Relaxed structures: MgYPd5AsP

In MgYPd5AsP, every Mg atom was replaced by Ca, Cd or In. Each began in the structure of MgYPd5AsP, and the atoms and the lattice relaxed within its symmetry.

CaYPd5AsP (P4mm), relaxed in PBEsol (VASP):
{"group": "P4mm", "cell": {"a": 4.173, "c": 8.71}, "sites": [["As", "1b", 0.5, 0.5, 0.1259], ["Ca", "1a", 0, 0, 0.5012], ["P", "1b", 0.5, 0.5, 0.8564], ["Pd", "1b", 0.5, 0.5, 0.5033], ["Pd", "2c", 0, 0.5, 0.2708], ["Pd", "2c", 0, 0.5, 0.7364], ["Y", "1a", 0, 0, 0.9987]]}

CdYPd5AsP (P4mm), relaxed in PBEsol (VASP):
{"group": "P4mm", "cell": {"a": 4.133, "c": 8.579}, "sites": [["As", "1b", 0.5, 0.5, 0.1269], ["Cd", "1a", 0, 0, 0.5015], ["P", "1b", 0.5, 0.5, 0.8553], ["Pd", "1b", 0.5, 0.5, 0.5036], ["Pd", "2c", 0, 0.5, 0.2779], ["Pd", "2c", 0, 0.5, 0.7295], ["Y", "1a", 0, 0, 0.9981]]}

InYPd5AsP (P4mm), relaxed in PBEsol (VASP):
{"group": "P4mm", "cell": {"a": 4.112, "c": 8.715}, "sites": [["As", "1b", 0.5, 0.5, 0.1263], ["In", "1a", 0, 0, 0.5006], ["P", "1b", 0.5, 0.5, 0.8562], ["Pd", "1b", 0.5, 0.5, 0.5041], ["Pd", "2c", 0, 0.5, 0.2792], ["Pd", "2c", 0, 0.5, 0.7285], ["Y", "1a", 0, 0, 0.9973]]}
